Relaxed crystal structures

AgHg2InS4 (Cm), relaxed in HSE06+D3:
{"group": "Cm", "cell": {"a": 15.032, "b": 4.089, "c": 7.109, "beta": 116.91}, "sites": [["Ag", "2a", 0, 0, 0], ["Hg", "2a", 0.2419, 0, 0.8949], ["Hg", "2a", 0.7502, 0, 0.4321], ["In", "2a", 0.4974, 0, 0.472], ["S", "2a", 0.0504, 0, 0.7015], ["S", "2a", 0.313, 0, 0.3034], ["S", "2a", 0.5648, 0, 0.222], ["S", "2a", 0.813, 0, 0.8184]]}

ScInS3 (Cmc21), relaxed in HSE06+D3:
{"group": "Cmc2_1", "cell": {"a": 3.84, "b": 18.576, "c": 6.264}, "sites": [["Sc", "4a", 0, 0.169, 0], ["In", "4a", 0, 0.3912, 0.0614], ["S", "4a", 0, 0.0581, 0.7477], ["S", "4a", 0, 0.2735, 0.2691], ["S", "4a", 0, 0.3947, 0.6812]]}

ScInS3 (I41/amd), relaxed in HSE06+D3:
{"group": "I4_1/amd", "origin": 2, "cell": {"a": 7.522, "c": 31.586}, "sites": [["In", "8e", 0, 0.25, 0.2043], ["In", "8c", 0, 0, 0], ["Sc", "16h", 0, 0.9801, 0.3333], ["S", "16h", 0, 0.9924, 0.2515], ["S", "16h", 0, 0.0132, 0.0806], ["S", "16h", 0, 0.0249, 0.4139]]}

NaInS2 (R-3m), relaxed in HSE06+D3:
{"group": "R-3m", "cell": {"a": 3.761, "c": 19.409}, "sites": [["Na", "3a", 0, 0, 0], ["In", "3b", 0, 0, 0.5], ["S", "6c", 0, 0, 0.2414]]}

CuZn2InS4 (I-42m), relaxed in HSE06+D3:
{"group": "I-42m", "cell": {"a": 5.413, "c": 10.884}, "sites": [["Cu", "2a", 0, 0, 0], ["Zn", "4d", 0, 0.5, 0.25], ["In", "2b", 0, 0, 0.5], ["S", "8i", 0.2383, 0.2383, 0.1287]]}

CuInS2 (I-42d), relaxed in HSE06+D3:
{"group": "I-42d", "cell": {"a": 5.468, "c": 11.046}, "sites": [["Cu", "4a", 0, 0, 0], ["In", "4b", 0, 0, 0.5], ["S", "8d", 0.2263, 0.25, 0.125]]}

AgCdInS3 (Cm), relaxed in HSE06+D3:
{"group": "Cm", "cell": {"a": 13.551, "b": 4.042, "c": 5.835, "beta": 115.59}, "sites": [["Ag", "2a", 0, 0, 0], ["Cd", "2a", 0.3356, 0, 0.3377], ["In", "2a", 0.663, 0, 0.652], ["S", "2a", 0.1677, 0, 0.9073], ["S", "2a", 0.5006, 0, 0.257], ["S", "2a", 0.8287, 0, 0.5846]]}

AgCdInS3 (Cc), relaxed in HSE06+D3:
{"group": "Cc", "cell": {"a": 12.235, "b": 7.077, "c": 6.669, "beta": 90.19}, "sites": [["Ag", "4a", 0, 0.3346, 0], ["Cd", "4a", 0.3337, 0.3343, -0.0001], ["In", "4a", 0.6621, 0.3303, -0.0103], ["S", "4a", -0.0002, 0.3289, 0.3767], ["S", "4a", 0.3271, 0.3303, 0.3767], ["S", "4a", 0.6668, 0.3411, 0.3625]]}
